Relaxed structures: P63/mmc PtSn(10-10) on Ia-3 La2O3(110)

4 cells of PtSn(10-10) on 1 of La2O3(110), with [2-423] along [1-1-1]; the film is strained by +3.7% and −2.9% in the plane and +0.4% along its normal. The learned potential PET-MAD placed the film on the substrate, for up to three pairs of terminations. DFT then relaxed up to 6 Å on each side of the interface, with the rest of the substrate held and the rest of the film rigid, and the same atoms of each slab alone.

The interface (40 La, 60 O, 32 Pt and 32 Sn atoms), relaxed in r2SCAN+rVV10:
164
Lattice="9.8162 0 0 -3.2721 9.2548 0 0 0 46.08" pbc="T T F"
O 5.573 0.933 6.702
La 1.867 5.608 6.652
O 5.866 8.563 6.748
O 4.21 5.542 6.834
La 4.71 3.201 6.892
O -0.43 5.976 6.942
La -1.835 7.83 6.859
La 7.859 1.274 7.054
O 2.182 3.456 7.055
O 6.941 3.511 7.149
La 4.751 7.072 8.45
O -0.828 9.176 8.367
O 2.235 6.875 8.532
O -0.577 2.401 8.677
La -1.573 4.601 8.672
La 1.604 9.248 8.723
O 7.155 6.83 8.773
O 7.274 0.117 9.02
La 1.767 2.192 8.985
O 4.268 2.349 9.005
O 7.106 3.474 10.596
O 4.337 5.976 10.585
La -1.453 7.955 10.563
O -0.543 5.659 10.706
La 8.341 1.429 10.761
O 2.224 3.686 10.834
La 1.822 6.041 10.762
O 0.886 0.883 10.913
O 0.866 8.359 10.898
La 4.739 3.617 10.97
O 4.167 9.246 12.442
La 7.994 4.759 12.514
O -2.488 7.166 12.532
O 4.056 2.019 12.653
La 1.636 2.314 12.743
La 4.908 6.941 12.743
O -0.784 2.609 12.832
O 5.649 4.636 13.043
O 2.488 6.716 12.953
La 1.822 9.123 12.971
La 8.367 1.025 14.518
O 2.377 3.726 14.589
O -0.895 5.52 14.604
O 1.041 0.953 14.678
La 4.722 3.207 14.746
La -1.823 7.834 14.746
O 0.551 8.241 14.814
O 5.993 1.169 14.904
O 5.503 7.937 14.889
La 1.45 5.916 14.975
O 5.76 4.558 16.45
O 8.775 2.271 16.539
La 1.45 2.446 16.522
O 2.721 7.071 16.66
La 4.908 0 16.75
O 3.823 2.184 16.84
La -1.636 4.627 16.75
La 5.095 6.809 16.978
O -2.231 6.984 16.961
O 0.784 4.697 17.05
La 5.095 3.339 18.525
O 1.041 1.318 18.611
O 0.551 8.085 18.596
O 5.993 1.014 18.686
La 8.367 1.421 18.754
La 1.822 6.048 18.754
O 5.503 8.302 18.822
O 7.439 3.735 18.896
O 4.167 5.529 18.911
La -1.823 8.23 18.982
La 4.711 0.129 20.544
O 4.056 2.539 20.539
O 0.897 4.63 20.477
O 7.324 6.642 20.678
La 1.635 2.314 20.756
La 4.907 6.939 20.783
O 9.024 2.09 20.936
O 2.492 7.236 20.87
O 2.366 0.009 21.032
La -1.437 4.502 20.979
La 1.832 5.653 22.585
O 5.582 0.885 22.675
La 4.723 3.241 22.74
O 5.643 8.306 22.68
O 4.309 5.623 22.763
La -1.802 7.844 22.777
La 7.975 1.279 22.938
O 2.271 3.32 22.879
O 7.093 3.65 22.854
O -0.552 5.783 22.943
O 2.521 0.05 24.302
O -0.463 2.52 24.333
O 2.275 6.963 24.592
La 4.755 7.093 24.63
La -1.555 4.558 24.712
La 4.853 0.005 24.829
La 1.75 2.149 24.886
O 4.266 2.411 24.9
O 7.182 6.823 24.863
O 7.338 0.118 24.966
Sn 1.586 5.743 26.363
Sn -1.861 7.807 26.586
Sn 8.011 0.974 26.741
Sn 4.776 3.292 26.711
Pt 7.255 3.351 27.624
Pt 3.959 5.651 27.624
Pt 0.701 0.943 27.697
Pt 2.292 3.345 27.749
Pt -0.862 5.586 27.695
Pt 0.644 7.936 27.708
Pt 5.569 7.922 27.819
Pt 5.56 0.991 27.882
Sn 3.097 1.028 28.888
Sn -0.138 3.267 28.885
Sn 6.467 5.619 28.869
Sn 3.077 7.868 28.86
Sn 6.462 2.227 30.105
Sn 3.16 4.513 30.056
Sn -0.129 6.762 30.077
Sn 6.428 9.111 30.116
Pt 3.96 2.168 31.259
Pt 8.895 2.179 31.278
Pt 0.708 4.476 31.283
Pt 5.607 4.502 31.267
Pt 2.339 6.811 31.279
Pt 7.243 6.783 31.277
Pt -0.927 9.112 31.264
Pt 3.955 9.103 31.251
Sn 1.524 2.179 32.494
Sn 8.068 4.493 32.494
Sn 4.796 6.807 32.494
Sn 1.524 9.121 32.494
Sn 8.068 1.023 33.628
Sn 4.796 3.337 33.628
Sn 1.523 5.651 33.628
Sn -1.749 7.964 33.628
Pt 0.704 1.022 34.836
Pt 5.612 1.023 34.836
Pt 2.34 3.337 34.836
Pt 7.248 3.336 34.836
Pt 3.976 5.649 34.836
Pt -0.932 5.651 34.836
Pt 0.704 7.963 34.836
Pt 5.612 7.964 34.836
Sn 3.16 1.023 36.054
Sn -0.112 3.337 36.054
Sn 6.432 5.65 36.054
Sn 3.16 7.964 36.054
Sn 6.43 2.179 37.18
Sn 3.158 4.492 37.18
Sn -0.114 6.806 37.18
Sn 6.43 9.12 37.18
Pt 8.872 2.162 38.346
Pt 5.6 4.476 38.346
Pt 2.328 6.79 38.346
Pt -0.944 9.104 38.346
Pt 3.988 2.196 38.352
Pt 0.716 4.509 38.352
Pt 7.26 6.823 38.352
Pt 3.988 9.137 38.352
Sn 1.524 2.18 39.46
Sn 8.069 4.494 39.46
Sn 4.796 6.808 39.46
Sn 1.525 9.121 39.46

The strained slab of P63/mmc PtSn(10-10) alone (32 Pt and 32 Sn atoms), relaxed in r2SCAN+rVV10:
64
Lattice="9.8162 0 0 -3.2721 9.2548 0 0 0 25.92" pbc="T T F"
Sn 8.006 0.933 6.58
Sn 4.734 3.247 6.58
Sn 1.462 5.56 6.58
Sn -1.81 7.874 6.58
Pt 0.645 0.934 7.678
Pt 5.551 0.931 7.678
Pt 2.279 3.245 7.678
Pt 7.189 3.248 7.678
Pt -0.993 5.559 7.678
Pt 3.917 5.562 7.678
Pt 0.645 7.876 7.678
Pt 5.551 7.873 7.678
Sn 3.098 0.933 8.782
Sn -0.174 3.247 8.782
Sn 6.37 5.56 8.782
Sn 3.098 7.874 8.782
Sn 6.37 2.09 9.988
Sn 3.098 4.404 9.988
Sn -0.174 6.718 9.988
Sn 6.37 9.031 9.988
Pt 3.909 2.08 11.159
Pt 8.832 2.101 11.16
Pt 0.636 4.393 11.159
Pt 5.559 4.414 11.16
Pt 2.288 6.728 11.16
Pt 7.181 6.707 11.159
Pt -0.985 9.042 11.16
Pt 3.909 9.021 11.159
Sn 1.462 2.09 12.393
Sn 8.006 4.404 12.393
Sn 4.734 6.718 12.393
Sn 1.462 9.031 12.393
Sn 8.005 0.934 13.527
Sn 4.734 3.248 13.527
Sn 1.461 5.561 13.527
Sn -1.811 7.875 13.527
Pt 0.642 0.933 14.735
Pt 5.55 0.934 14.735
Pt 2.278 3.248 14.735
Pt 7.186 3.246 14.735
Pt -0.994 5.561 14.735
Pt 3.914 5.56 14.735
Pt 0.642 7.874 14.735
Pt 5.55 7.875 14.735
Sn 3.098 0.933 15.953
Sn -0.174 3.247 15.953
Sn 6.37 5.561 15.953
Sn 3.098 7.875 15.953
Sn 6.368 2.089 17.079
Sn 3.096 4.403 17.079
Sn -0.176 6.717 17.079
Sn 6.368 9.03 17.079
Pt 8.81 2.073 18.245
Pt 5.538 4.387 18.245
Pt 2.266 6.7 18.245
Pt -1.006 9.014 18.245
Pt 3.926 2.106 18.251
Pt 0.654 4.42 18.251
Pt 7.198 6.734 18.251
Pt 3.926 9.047 18.251
Sn 1.462 2.091 19.359
Sn 8.007 4.405 19.359
Sn 4.735 6.718 19.359
Sn 1.462 9.032 19.359

The interface (40 La, 60 O, 32 Pt and 32 Sn atoms), relaxed in r2SCAN+rVV10:
164
Lattice="9.8162 0 0 -3.2721 9.2548 0 0 0 46.08" pbc="T T F"
La 4.711 0.272 6.724
O 4.1 2.507 6.736
O 0.89 4.561 6.668
O 7.115 6.402 6.868
La 4.948 6.988 6.929
O 2.652 7.501 6.947
La 1.665 2.4 6.956
La -1.365 4.477 7.114
O -0.659 2.122 7.205
O 2.568 0.045 7.279
La 1.816 5.771 8.444
O 5.628 8.332 8.611
O 5.627 0.937 8.697
O 4.325 5.663 8.651
La -1.796 7.83 8.734
La 4.753 3.272 8.831
O 7.13 3.611 8.926
O -0.551 5.779 8.928
La 8.031 1.32 9.042
O 2.262 3.368 8.976
O -0.788 9.168 10.526
O 2.236 6.903 10.591
La 4.723 7.082 10.623
O -0.532 2.456 10.749
La 4.898 0.006 10.829
La -1.616 4.638 10.829
O 7.094 6.813 10.879
La 1.826 2.185 11.039
O 4.312 2.358 11.039
O 7.343 0.053 11.121
La -1.45 7.966 12.58
O 7.095 3.458 12.651
O -0.551 5.642 12.74
O 4.314 5.945 12.666
La 8.367 1.421 12.808
La 1.822 6.048 12.808
O 2.231 3.675 12.876
O 0.895 0.901 12.966
La 4.722 3.602 13.037
O 0.895 8.362 12.951
O 4.167 9.246 14.512
La 7.994 4.759 14.584
O -2.488 7.166 14.601
O 4.056 2.019 14.723
La 1.636 2.314 14.812
La 4.908 6.941 14.812
O -0.784 2.609 14.902
O 2.488 6.716 15.023
La 1.822 9.123 15.04
O 5.649 4.636 15.112
La 8.367 1.025 16.587
O 1.041 0.953 16.748
O 2.377 3.726 16.658
O -0.895 5.52 16.673
La 4.722 3.207 16.816
La -1.823 7.834 16.816
O 0.551 8.241 16.884
O 5.993 1.169 16.973
La 1.45 5.916 17.044
O 5.503 7.937 16.959
O 5.76 4.558 18.519
O 8.775 2.271 18.609
La 1.45 2.446 18.591
O 2.721 7.071 18.73
La 4.908 0 18.82
La -1.636 4.627 18.82
O 3.823 2.184 18.909
La 5.095 6.809 19.048
O -2.231 6.984 19.03
O 0.784 4.697 19.12
La 5.09 3.336 20.605
O 1.053 1.331 20.685
O 0.556 8.092 20.684
O 5.991 1.005 20.775
La 8.367 1.413 20.814
La 1.829 6.055 20.844
O 7.432 3.721 20.934
O 5.501 8.309 20.864
O 4.157 5.528 20.977
La -1.825 8.24 21.032
La 4.726 0.128 22.631
O 0.95 4.648 22.598
O 4.112 2.562 22.675
O 7.338 6.662 22.708
La 1.667 2.322 22.826
La 4.897 6.963 22.825
O 9.058 2.13 23.021
La -1.421 4.514 22.975
O 2.464 7.234 22.968
O 2.387 0.009 23.135
O 5.748 8.48 24.412
O 5.67 0.943 24.726
La 1.77 5.676 24.705
O 7.188 3.634 24.812
O 4.322 5.666 24.792
La -1.843 7.879 24.762
O 2.317 3.341 24.906
La 4.789 3.285 24.908
O -0.655 5.767 24.925
La 8.017 1.233 24.96
Sn -1.637 4.629 26.526
Sn 4.819 6.732 26.617
Sn 1.644 9.22 26.558
Sn 1.66 2.32 26.663
Pt -0.865 9.167 27.549
Pt 8.99 2.287 27.672
Pt 2.391 6.887 27.667
Pt 7.275 6.888 27.688
Pt 4.114 2.244 27.799
Pt 0.807 4.585 27.817
Pt 4.09 9.162 27.765
Pt 5.745 4.531 27.858
Sn 6.582 2.198 28.902
Sn 3.254 4.59 28.891
Sn -0.074 6.918 28.872
Sn -3.259 9.227 28.876
Sn 3.208 1.028 30.06
Sn -0.038 3.385 30.107
Sn 6.548 5.76 30.129
Sn 3.217 8 30.086
Pt 0.785 1.077 31.293
Pt 5.701 1.089 31.267
Pt 2.436 3.404 31.266
Pt 7.321 3.396 31.287
Pt -0.829 5.72 31.271
Pt 4.062 5.701 31.289
Pt 0.777 8.02 31.294
Pt 5.69 8.051 31.264
Sn 8.149 1.083 32.502
Sn 4.877 3.397 32.502
Sn 1.605 5.711 32.502
Sn -1.667 8.024 32.502
Sn 1.604 2.241 33.636
Sn 8.148 4.554 33.636
Sn 4.876 6.868 33.636
Sn 1.604 9.182 33.636
Pt 4.056 2.239 34.845
Pt 8.965 2.241 34.844
Pt 0.784 4.553 34.845
Pt 5.692 4.554 34.844
Pt 2.42 6.868 34.844
Pt 7.328 6.867 34.845
Pt -0.852 9.182 34.844
Pt 4.056 9.181 34.845
Sn 6.513 2.24 36.063
Sn 3.241 4.554 36.063
Sn -0.032 6.868 36.063
Sn 6.512 9.181 36.063
Sn 3.239 1.083 37.188
Sn -0.033 3.396 37.188
Sn 6.511 5.71 37.188
Sn 3.239 8.024 37.188
Pt 0.796 1.099 38.36
Pt 5.681 1.066 38.354
Pt 2.409 3.38 38.354
Pt 7.341 3.413 38.36
Pt -0.863 5.694 38.354
Pt 4.069 5.727 38.36
Pt 0.797 8.04 38.36
Pt 5.681 8.007 38.354
Sn 8.149 1.084 39.468
Sn 4.877 3.398 39.468
Sn 1.605 5.711 39.468
Sn -1.667 8.025 39.468
